Relaxed structures from a DFT study of F on O's site in amorphous In-Ga-Zn oxide (In:Ga:Zn = 4:1:1)

They can include metastable forms and reference structures, such as a clean host or a free molecule. Learned potentials proposed many of the starting structures, and made any amorphous part.

A periodic cell (FGa12In48O101Zn12, charge +1), relaxed in r2SCAN:
174
Lattice="13.0452 0 0 0 13.0452 0 0 0 13.0452" pbc="T T T"
O 3.277 8.389 0.153
O 9.59 2.435 0.327
O 9.885 5.424 0.329
O 5.399 5.988 0.408
In 12.529 11.471 0.383
Ga 2.526 12.677 0.372
O 7.67 7.997 0.518
O 0.856 9.739 0.53
O 7.019 3.438 0.587
O 12.383 4.291 0.576
O 0.346 6.869 0.619
O 6.072 9.934 0.743
O 8.556 11.141 0.74
In 6.597 12.103 0.717
O 2.536 1.438 0.869
O 10.945 8.25 1.055
Zn 10.627 0.968 1.26
In 4.12 10.095 1.27
In 4.388 4.355 1.404
O 2.317 4.54 1.414
O 12.61 1.628 1.469
In 11.493 6.197 1.542
In 8.786 4.103 1.579
O 7.501 0.767 1.682
O 4.653 12.166 1.655
Zn 6.536 6.822 1.8
In 1.661 8.007 1.832
In 7.993 9.583 1.987
O 1.832 12.17 2.074
Ga 12.382 3.354 2.228
O 11.979 11.148 2.403
Ga 6.469 2.049 2.545
O 4.759 2.672 2.582
In 1.379 1.083 2.697
O 10.613 3.66 2.657
O 7.961 5.713 2.698
O 2.968 9.467 2.837
Zn 0.949 10.648 2.762
O 12.881 5.262 2.999
In 11.36 9.084 2.976
O 10.123 0.673 3.109
Ga 1.661 4.859 3.127
O 5.313 5.442 3.113
O 2.397 6.636 3.22
O 6.892 8.221 3.228
O 7.04 11.186 3.216
O 7.743 3.216 3.33
O 10.768 6.924 3.419
O 0.371 8.865 3.388
O 0.761 2.967 3.452
O 9.357 9.274 3.592
In 4.522 12.695 3.582
In 8.23 12.871 3.691
O 6.165 0.828 4.04
Ga 6.791 4.736 4.077
In 8.746 7.113 4.073
In 11.422 12.307 4.147
O 0.157 0.314 4.339
O 3.038 0.918 4.344
In 9.733 2.792 4.318
Zn 3.953 2.8 4.54
In 4.007 6.27 4.481
In 6.205 9.692 4.543
O 2.785 4.407 4.567
Ga 3.225 9.463 4.657
In 11.901 5.75 4.789
O 4.412 10.947 4.778
F 1.573 11.01 4.855
O 11.61 10.248 5.025
O 4.645 8.22 5.093
Zn 13.015 2.44 5.224
O 9.566 12.029 5.208
O 8.439 1.402 5.291
O 5.793 3.542 5.298
O 10.165 4.681 5.308
O 7.201 6.073 5.314
O 11.16 2.1 5.686
In 0.231 9.21 5.747
In 9.585 9.957 5.676
In 1.675 13.003 5.74
In 6.535 1.588 6.037
O 12.275 7.415 5.96
O 9.229 7.813 6.044
O 2.224 8.738 5.984
O 0.026 4.403 6.061
O 7.482 10.054 6.119
O 3.864 5.799 6.647
O 6.019 12.633 6.575
O 0.962 1.626 6.735
In 2.031 4.412 6.689
Zn 4.402 11.685 6.721
In 9.783 0.793 6.812
O 3.569 2.94 6.776
In 10.967 3.846 7.103
In 7.592 6.977 7.149
O 11.648 12.895 7.207
In 5.301 4.249 7.282
In 3.884 7.853 7.257
Ga 7.267 11.469 7.267
In 10.854 7.568 7.438
O 2.693 12.289 7.409
O 4.335 9.942 7.558
O 9.341 2.666 7.79
O 0.129 10.162 7.799
O 6.432 2.538 7.884
O 10.188 9.619 7.891
O 8.536 12.612 7.935
Ga 12.749 1.104 8.128
O 10.276 5.631 8.066
Zn 2.83 1.841 8.176
O 5.786 7.651 8.254
O 6.976 5.245 8.352
O 12.109 2.796 8.509
In 2.453 10.342 8.488
In 11.388 11.323 8.579
O 2.436 8.092 8.771
O 1.89 4.641 8.87
O 12.385 7.354 8.909
O 7.175 10.472 8.895
O 8.344 7.692 9.007
In 8.391 3.828 9.175
Zn 5.452 9.485 9.246
O 1.306 1.431 9.27
Zn 0.078 9.105 9.425
Ga 8.78 9.464 9.397
Ga 5.833 1.931 9.539
O 4.156 2.652 9.475
O 5.915 0.122 9.614
In 1.295 6.572 9.72
Ga 6.607 6.743 9.798
O 12.206 12.936 9.755
In 0.339 3.292 10.046
In 11.095 5.936 9.971
O 9.694 11.115 9.984
In 7.848 12.355 9.977
O 3.928 10.342 10.205
O 1.267 10.839 10.178
O 9.966 4.243 10.507
O 5.096 5.63 10.488
In 1.229 12.865 10.547
O 7.039 2.912 10.642
In 3.39 4.176 10.632
O 12.902 5.225 10.818
O 0.832 8.27 11.023
O 5.848 8.261 11.004
O 7.703 5.952 11.142
In 4.76 12.099 11.082
O 8.934 0.591 11.178
Zn 10.963 0.653 11.163
O 8.584 9.192 11.35
O 3.17 0.371 11.425
O 2.569 5.998 11.436
O 10.839 7.364 11.387
O 12.152 2.197 11.511
O 6.674 11.237 11.596
O 1.676 3.275 11.697
In 2.223 9.691 11.737
O 11.704 10.28 11.89
In 6.353 4.572 11.963
In 4.341 7.063 11.973
In 9.765 10.948 12.124
Ga 6.873 9.357 12.153
In 10.856 3.688 12.268
In 9.042 7.138 12.301
O 4.472 3.576 12.415
O 5.827 0.679 12.496
In 7.742 1.71 12.508
In 12.334 8.394 12.489
Zn 4.096 1.71 12.626
O 0.799 12.834 12.575
O 3.346 11.171 12.714
Zn 0.663 1.877 12.84
In 1.125 5.094 12.758
O 10.887 12.695 12.893

A periodic cell (FGa12In48O101Zn12, charge +1), relaxed in HSE06:
174
Lattice="13.0452 0 0 0 13.0452 0 0 0 13.0452" pbc="T T T"
O 3.279 8.398 0.132
O 9.591 2.436 0.321
O 9.887 5.425 0.349
O 5.4 5.987 0.415
In 12.511 11.46 0.38
Ga 2.497 12.676 0.356
O 7.699 7.999 0.518
O 0.852 9.739 0.521
O 7.053 3.453 0.553
O 12.381 4.295 0.581
O 0.358 6.865 0.616
O 6.075 9.92 0.741
O 8.541 11.114 0.713
In 6.606 12.097 0.72
O 2.518 1.427 0.872
O 10.992 8.235 1.072
Zn 10.618 0.968 1.26
In 4.126 10.095 1.254
In 4.392 4.363 1.407
O 2.325 4.542 1.414
O 12.604 1.632 1.47
In 11.502 6.199 1.545
In 8.79 4.098 1.585
O 7.5 0.759 1.694
O 4.685 12.137 1.674
Zn 6.56 6.824 1.796
In 1.655 8.016 1.826
In 8.005 9.579 1.989
O 1.831 12.178 2.068
Ga 12.374 3.353 2.234
O 11.981 11.14 2.398
Ga 6.479 2.031 2.572
O 4.782 2.68 2.567
In 1.351 1.073 2.696
O 10.602 3.625 2.663
O 7.963 5.705 2.708
O 2.978 9.461 2.812
Zn 0.945 10.652 2.754
O 12.875 5.252 3.006
In 11.373 9.072 2.98
O 10.121 0.644 3.111
Ga 1.657 4.862 3.119
O 5.306 5.444 3.123
O 2.39 6.638 3.199
O 6.915 8.224 3.235
O 7.084 11.17 3.221
O 7.744 3.216 3.333
O 10.767 6.905 3.424
O 0.374 8.864 3.377
O 0.747 2.953 3.455
O 9.376 9.257 3.581
In 4.505 12.7 3.574
In 8.242 12.859 3.7
O 6.158 0.81 4.049
Ga 6.788 4.739 4.072
In 8.753 7.108 4.076
In 11.418 12.291 4.138
O 0.151 0.288 4.34
O 3.035 0.915 4.343
In 9.734 2.792 4.333
Zn 3.948 2.816 4.511
In 3.991 6.289 4.458
In 6.216 9.695 4.533
O 2.782 4.42 4.555
Ga 3.227 9.464 4.632
O 4.425 10.942 4.75
In 11.909 5.75 4.796
F 1.59 11.008 4.836
O 11.613 10.235 5.022
O 4.644 8.227 5.069
O 9.578 12.017 5.205
O 8.437 1.399 5.297
Zn 13.017 2.451 5.252
O 5.788 3.527 5.285
O 10.197 4.669 5.319
O 7.224 6.054 5.322
O 11.151 2.109 5.704
In 9.585 9.95 5.661
In 1.672 12.999 5.735
In 0.231 9.21 5.754
O 2.22 8.726 5.946
In 6.531 1.573 6.035
O 12.263 7.425 5.955
O 9.217 7.814 6.048
O 0.053 4.42 6.062
O 7.489 10.076 6.1
O 3.865 5.824 6.62
O 6.012 12.633 6.593
O 0.95 1.59 6.747
In 2.042 4.464 6.688
Zn 4.402 11.663 6.692
In 9.77 0.814 6.831
O 3.55 2.997 6.806
In 10.957 3.849 7.119
In 5.309 4.26 7.242
In 7.583 6.97 7.151
In 3.867 7.864 7.243
O 11.607 12.914 7.244
Ga 7.274 11.477 7.261
In 10.855 7.571 7.436
O 2.68 12.233 7.369
O 4.338 9.926 7.552
O 9.331 2.689 7.813
O 0.09 10.169 7.795
O 6.379 2.532 7.858
O 10.179 9.609 7.897
O 8.523 12.632 7.938
Ga 12.741 1.105 8.142
O 10.295 5.641 8.077
Zn 2.813 1.918 8.216
O 5.765 7.635 8.247
O 6.97 5.236 8.343
O 12.122 2.81 8.507
In 2.496 10.364 8.512
In 11.38 11.321 8.575
O 2.402 8.108 8.743
O 1.901 4.66 8.876
O 12.393 7.335 8.9
O 7.181 10.482 8.886
O 8.307 7.698 8.999
In 8.401 3.858 9.2
Zn 5.463 9.482 9.24
O 1.295 1.437 9.288
Zn 0.128 9.074 9.376
Ga 8.772 9.466 9.388
Ga 5.833 1.945 9.53
O 4.146 2.64 9.53
O 5.925 0.141 9.644
In 1.309 6.57 9.735
Ga 6.595 6.75 9.798
O 12.213 12.925 9.759
In 11.12 5.943 9.974
O 9.691 11.119 9.981
In 7.845 12.361 9.976
In 0.332 3.298 10.056
O 3.953 10.364 10.2
O 1.3 10.848 10.173
O 9.976 4.27 10.521
O 5.094 5.633 10.507
In 1.223 12.863 10.547
O 7.042 2.926 10.625
In 3.392 4.183 10.652
O 12.917 5.231 10.813
O 0.833 8.281 11.018
O 5.849 8.256 11.014
O 7.693 5.949 11.136
In 4.766 12.11 11.089
O 8.918 0.594 11.18
Zn 10.962 0.65 11.17
O 8.582 9.189 11.337
O 3.161 0.353 11.445
O 2.576 6.001 11.446
O 10.837 7.343 11.405
O 12.14 2.213 11.511
O 6.668 11.239 11.595
O 1.669 3.291 11.698
In 2.208 9.701 11.751
O 11.682 10.262 11.921
In 6.349 4.572 11.96
In 4.349 7.063 11.987
In 9.758 10.94 12.112
Ga 6.881 9.365 12.151
In 10.849 3.694 12.281
In 9.034 7.118 12.288
O 4.475 3.579 12.43
O 5.837 0.677 12.516
In 7.739 1.714 12.505
In 12.337 8.383 12.484
Zn 4.096 1.706 12.641
O 0.776 12.822 12.565
O 3.336 11.171 12.722
Zn 0.653 1.88 12.842
In 1.129 5.094 12.764
O 10.875 12.682 12.893

A periodic cell (FGa12In48O101Zn12, charge -1), relaxed in r2SCAN:
174
Lattice="13.0452 0 0 0 13.0452 0 0 0 13.0452" pbc="T T T"
O 3.286 8.328 0.201
Ga 2.534 12.704 0.249
O 9.639 2.453 0.348
O 9.903 5.451 0.322
O 5.431 6.035 0.411
In 12.655 11.535 0.413
O 7.679 8.065 0.532
O 7.086 3.468 0.578
O 12.386 4.301 0.58
O 0.338 6.852 0.626
O 0.828 9.66 0.551
In 6.517 12.164 0.619
O 6.046 9.976 0.743
O 8.488 11.188 0.679
O 2.541 1.437 0.866
O 10.901 8.217 1.046
Zn 10.652 0.967 1.277
In 4.083 10.112 1.262
O 12.616 1.626 1.436
In 4.38 4.442 1.399
O 2.308 4.557 1.45
In 8.809 4.147 1.586
In 11.504 6.194 1.564
O 4.588 12.195 1.644
O 7.53 0.748 1.709
Zn 6.536 6.884 1.798
O 1.542 12.139 1.828
In 1.656 7.938 1.879
In 7.949 9.668 1.997
Ga 12.372 3.342 2.205
O 11.941 11.13 2.409
Ga 6.506 2.063 2.505
O 4.819 2.722 2.477
In 1.396 1.049 2.648
O 10.614 3.673 2.671
O 7.93 5.742 2.685
O 2.925 9.45 2.819
Zn 0.934 10.585 2.765
O 12.874 5.266 3.018
In 11.326 9.091 2.966
O 10.156 0.684 3.126
O 5.267 5.463 3.149
Ga 1.645 4.799 3.192
O 6.882 8.258 3.231
O 7.744 3.247 3.329
O 2.376 6.575 3.292
O 7.013 11.226 3.262
O 0.736 2.952 3.417
O 10.734 6.924 3.424
O 0.315 8.787 3.37
O 9.332 9.311 3.589
In 4.601 12.651 3.619
In 8.247 12.894 3.684
O 6.159 0.88 4.034
O 3.076 0.999 4.118
Ga 6.76 4.749 4.073
In 8.719 7.143 4.064
In 11.477 12.305 4.172
In 9.69 2.812 4.327
O 0.246 0.294 4.366
Zn 4.008 2.797 4.357
In 3.958 6.213 4.578
In 6.168 9.697 4.576
O 2.753 4.298 4.654
Ga 3.195 9.472 4.658
F 1.535 10.883 4.738
O 4.41 10.903 4.725
In 11.886 5.755 4.796
O 11.601 10.246 5.048
Zn 12.927 2.29 5.097
O 4.629 8.209 5.104
O 9.591 12.059 5.204
O 8.391 1.41 5.306
O 5.747 3.531 5.282
O 10.134 4.691 5.311
O 7.21 6.07 5.306
O 11.11 2.074 5.658
In 9.56 9.998 5.689
In 1.929 0.038 5.755
In 0.229 9.205 5.758
O 2.203 8.64 5.938
O 12.212 7.436 5.957
O 9.18 7.85 6.042
In 6.474 1.576 6.065
O 12.986 4.369 6.06
O 7.455 10.116 6.13
O 5.826 12.654 6.614
O 0.957 1.746 6.651
O 3.968 5.806 6.678
In 9.751 0.784 6.811
In 1.873 3.908 6.766
Zn 4.04 11.946 6.917
O 3.624 2.779 6.991
In 10.994 3.842 7.078
In 7.545 7.006 7.135
In 3.866 7.871 7.231
O 11.645 12.934 7.194
In 5.251 4.235 7.286
Ga 7.112 11.51 7.28
In 10.802 7.566 7.442
O 4.255 10.046 7.528
O 9.364 2.673 7.788
O 0.171 10.166 7.817
O 6.462 2.592 7.898
O 10.2 9.638 7.879
O 8.43 12.644 7.898
Ga 12.789 1.141 8.092
O 10.244 5.615 8.081
O 5.778 7.698 8.254
Zn 3.154 1.47 8.434
O 6.989 5.294 8.363
O 12.117 2.813 8.504
In 11.45 11.333 8.552
In 2.502 10.287 8.666
O 2.439 8.046 8.766
O 1.887 4.587 8.892
O 12.373 7.348 8.883
O 7.153 10.486 8.9
O 3.183 12.488 8.852
O 8.352 7.729 8.988
In 8.452 3.916 9.129
O 1.322 1.505 9.231
Zn 5.47 9.444 9.237
Zn 0.067 9.084 9.449
Ga 8.792 9.499 9.39
O 6.013 0.176 9.613
Ga 5.96 1.982 9.589
O 4.248 2.576 9.678
In 1.299 6.531 9.694
O 12.286 12.928 9.711
Ga 6.647 6.755 9.809
In 0.363 3.287 10.048
In 11.106 5.957 9.978
O 9.733 11.137 9.957
In 7.879 12.353 9.986
O 3.94 10.084 10.309
O 1.21 10.734 10.268
In 1.407 12.82 10.377
O 9.991 4.267 10.512
O 5.131 5.634 10.49
In 3.406 4.17 10.645
O 7.166 2.967 10.65
O 12.901 5.223 10.826
In 4.632 12.061 10.772
O 0.802 8.183 11.035
O 5.915 8.236 11.02
O 9.011 0.522 11.22
Zn 11.085 0.614 11.159
O 7.747 5.986 11.163
O 10.821 7.426 11.35
O 8.581 9.272 11.348
O 2.592 5.997 11.433
O 3.266 0.383 11.541
O 12.158 2.222 11.498
O 6.549 11.272 11.542
O 1.693 3.29 11.718
In 2.176 9.593 11.814
In 6.394 4.595 11.973
In 4.365 7.084 11.951
O 11.723 10.314 11.964
Ga 6.864 9.425 12.144
In 9.805 11.022 12.135
In 10.878 3.703 12.261
In 9.063 7.203 12.338
O 4.5 3.63 12.445
O 0.819 12.882 12.384
O 5.935 0.816 12.513
In 7.837 1.739 12.499
In 12.316 8.406 12.512
Zn 4.186 1.743 12.682
O 3.287 11.122 12.69
Zn 0.688 1.849 12.793
In 1.138 5.097 12.765
O 10.961 12.713 12.92

A periodic cell (FGa12In48O101Zn12, charge -1), relaxed in HSE06:
174
Lattice="13.0452 0 0 0 13.0452 0 0 0 13.0452" pbc="T T T"
O 3.292 8.333 0.18
Ga 2.506 12.697 0.24
O 9.636 2.45 0.338
O 9.904 5.449 0.343
O 5.43 6.034 0.418
In 12.642 11.53 0.412
O 7.12 3.486 0.535
O 7.713 8.063 0.531
O 12.38 4.305 0.586
O 0.353 6.844 0.627
O 0.822 9.652 0.552
In 6.543 12.157 0.64
O 6.056 9.964 0.737
O 8.49 11.156 0.658
O 2.531 1.418 0.87
O 10.946 8.203 1.062
Zn 10.639 0.96 1.27
In 4.099 10.106 1.251
O 12.608 1.631 1.428
In 4.381 4.449 1.4
O 2.314 4.552 1.455
In 8.806 4.143 1.588
In 11.51 6.194 1.565
O 7.536 0.737 1.742
O 4.622 12.167 1.658
Zn 6.562 6.888 1.787
O 1.514 12.147 1.819
In 1.65 7.94 1.878
In 7.971 9.656 1.997
Ga 12.354 3.339 2.206
O 11.943 11.111 2.404
Ga 6.51 2.035 2.544
O 4.842 2.728 2.457
In 1.365 1.047 2.64
O 10.593 3.634 2.676
O 7.925 5.732 2.694
O 2.932 9.444 2.795
Zn 0.931 10.578 2.753
O 12.862 5.258 3.027
In 11.339 9.074 2.97
O 10.164 0.636 3.119
Ga 1.634 4.798 3.189
O 5.247 5.456 3.162
O 6.9 8.261 3.235
O 7.735 3.249 3.332
O 2.37 6.572 3.275
O 7.071 11.204 3.256
O 0.708 2.941 3.419
O 10.726 6.902 3.425
O 0.317 8.777 3.364
O 9.352 9.289 3.583
In 4.556 12.667 3.609
In 8.266 12.876 3.69
O 6.133 0.857 4.047
O 3.053 1.015 4.091
Ga 6.746 4.755 4.069
In 8.721 7.134 4.07
In 11.471 12.279 4.156
Zn 3.992 2.821 4.317
In 9.671 2.834 4.348
O 0.23 0.282 4.368
In 3.938 6.233 4.566
Ga 3.195 9.481 4.637
In 6.176 9.707 4.558
O 2.732 4.307 4.654
F 1.546 10.877 4.717
O 4.424 10.903 4.679
In 11.883 5.757 4.802
O 11.602 10.234 5.043
Zn 12.901 2.261 5.1
O 4.625 8.225 5.082
O 9.601 12.046 5.209
O 8.383 1.404 5.298
O 5.732 3.516 5.269
O 10.147 4.691 5.323
O 7.23 6.054 5.31
In 1.923 0.056 5.748
O 11.082 2.088 5.666
In 9.559 9.987 5.676
In 0.227 9.205 5.768
O 2.198 8.641 5.91
O 12.199 7.443 5.951
O 9.169 7.847 6.049
In 6.468 1.569 6.054
O 12.972 4.379 6.074
O 7.458 10.137 6.108
O 4.01 5.844 6.648
O 5.834 12.663 6.635
O 0.932 1.736 6.661
In 9.736 0.806 6.819
In 1.828 3.891 6.778
Zn 4.042 11.961 6.904
O 3.585 2.825 7.027
In 10.991 3.848 7.089
In 7.535 6.997 7.136
In 5.234 4.241 7.248
In 3.855 7.893 7.214
O 11.606 12.96 7.229
Ga 7.128 11.519 7.272
In 10.806 7.57 7.441
O 4.246 10.053 7.51
O 9.35 2.703 7.799
O 0.104 10.17 7.808
O 6.411 2.593 7.864
O 10.181 9.626 7.886
O 8.432 12.658 7.901
Ga 12.773 1.143 8.118
O 10.263 5.629 8.095
O 5.762 7.698 8.246
O 6.988 5.293 8.363
Zn 3.142 1.494 8.464
O 12.12 2.827 8.512
In 11.437 11.335 8.542
In 2.585 10.309 8.726
O 2.426 8.068 8.756
O 1.88 4.598 8.9
O 12.39 7.327 8.872
O 7.167 10.5 8.892
O 3.178 12.5 8.861
O 8.314 7.734 8.984
In 8.47 3.953 9.148
Zn 5.503 9.437 9.236
O 1.307 1.51 9.252
Zn 0.13 9.057 9.393
Ga 8.788 9.5 9.381
O 6.033 0.2 9.643
Ga 5.963 2.003 9.569
O 4.248 2.575 9.712
In 1.319 6.529 9.709
O 12.299 12.912 9.709
Ga 6.643 6.758 9.806
In 11.139 5.963 9.98
O 9.736 11.14 9.96
In 7.892 12.364 9.983
In 0.361 3.296 10.057
O 4.006 10.119 10.323
O 1.252 10.73 10.263
In 1.416 12.815 10.371
O 10.003 4.298 10.528
O 5.129 5.638 10.505
O 7.167 2.985 10.627
In 3.407 4.167 10.665
O 12.919 5.229 10.829
In 4.666 12.085 10.791
O 0.806 8.191 11.031
O 5.923 8.229 11.034
O 9.005 0.554 11.199
Zn 11.088 0.614 11.157
O 7.737 5.981 11.16
O 8.586 9.266 11.335
O 2.601 5.991 11.441
O 10.823 7.402 11.369
O 12.148 2.238 11.496
O 6.569 11.283 11.548
O 3.276 0.364 11.556
O 1.686 3.299 11.722
In 2.155 9.596 11.841
In 6.387 4.596 11.966
In 4.376 7.08 11.96
O 11.716 10.296 11.996
Ga 6.879 9.434 12.14
In 9.809 10.999 12.127
In 10.871 3.705 12.272
In 9.055 7.176 12.321
O 0.807 12.871 12.368
O 5.959 0.811 12.55
In 7.836 1.755 12.477
O 4.503 3.628 12.458
In 12.32 8.392 12.508
Zn 4.198 1.733 12.708
O 3.264 11.112 12.713
Zn 0.677 1.844 12.787
In 1.141 5.093 12.773
O 10.953 12.698 12.909
